Relaxed structures: In0.75Al0.25As0.75Sb0.25/In0.25Ga0.75Sb on GaSb(001)

Each layer is strained to the substrate's lattice, and an alloy is one quasirandom cell.

A superlattice of the two layers (Al6As19Ga17In25Sb29), relaxed in r2SCAN:
96
Lattice="8.6394 0 0 0 8.6394 0 0 0 37.1485" pbc="T T T"
In 0.063 4.32 0.737
Al 4.351 0.001 0.811
Al 4.244 4.322 0.768
In 8.594 8.636 0.762
As 2.243 8.63 2.138
As 2.254 4.332 2.215
As 6.385 8.635 2.248
Sb 6.39 4.327 2.303
In 2.194 2.128 3.695
In 2.211 6.516 3.747
In 6.449 2.052 3.885
In 6.438 6.591 3.908
As 4.253 2.041 5.34
As 0.061 2.139 5.26
As 0.05 6.503 5.292
As 4.273 6.592 5.422
In 0.09 0.013 6.829
Al 4.218 0.037 6.772
In 0.075 4.31 6.79
In 4.256 4.279 6.767
As 2.292 0.027 8.267
Sb 6.359 0.119 8.354
As 2.189 4.304 8.362
Sb 6.461 4.209 8.455
In 2.307 6.523 9.788
In 2.217 2.125 9.872
In 6.314 6.513 9.988
Al 6.429 2.13 10.091
As 8.601 2.106 11.312
Sb 0.054 6.513 11.389
As 4.353 2.131 11.507
As 4.238 6.511 11.599
Al 4.215 4.3 12.802
Al 4.297 0.024 12.941
In 0.122 4.198 12.893
In 0.016 0.101 13.018
Sb 6.369 4.306 14.306
As 2.286 0.039 14.411
As 6.355 0.027 14.359
As 2.311 4.277 14.358
In 2.236 6.461 15.886
In 6.435 6.551 15.925
In 6.407 2.102 15.971
In 2.265 2.177 15.966
As 0.002 2.246 17.367
As 0.008 6.396 17.352
As 4.341 6.49 17.532
As 4.347 2.148 17.598
Ga 8.597 4.321 18.746
In 8.629 0 18.794
Ga 4.364 4.331 18.862
Ga 4.348 8.625 18.884
Sb 2.131 4.328 20.25
Sb 6.508 4.318 20.426
Sb 2.236 8.634 20.391
Sb 6.425 0.003 20.511
In 2.161 2.203 22.032
Ga 6.472 2.179 22.027
In 2.157 6.438 22.046
Ga 6.476 6.461 21.997
Sb 4.429 6.463 23.642
Sb 8.525 6.475 23.644
Sb 4.406 2.175 23.67
Sb 8.548 2.163 23.664
Ga 4.374 4.333 25.177
Ga 8.585 4.331 25.184
Ga 4.372 8.624 25.174
Ga 8.588 8.626 25.179
Sb 2.17 4.395 26.628
Sb 2.159 8.553 26.647
Sb 6.481 0.003 26.78
Sb 6.467 4.318 26.76
In 2.171 2.166 28.295
Ga 6.463 2.177 28.292
Ga 2.176 6.46 28.27
Ga 6.471 6.463 28.282
Sb 8.628 6.399 29.79
Sb 4.34 6.475 29.837
Sb 4.424 2.156 29.934
Sb 8.53 2.248 29.887
Ga 4.364 4.341 31.416
Ga 4.398 8.61 31.413
Ga 8.575 4.35 31.462
In 8.564 8.615 31.473
Sb 2.277 0.001 32.917
Sb 2.171 4.324 32.871
Sb 6.437 4.346 33.075
Sb 6.358 8.618 33.179
In 2.222 2.165 34.62
In 2.22 6.48 34.622
Ga 6.397 2.191 34.657
Ga 6.394 6.451 34.695
Sb 8.555 2.154 36.155
Sb 8.561 6.483 36.164
Sb 4.382 2.163 36.38
Sb 4.372 6.48 36.39
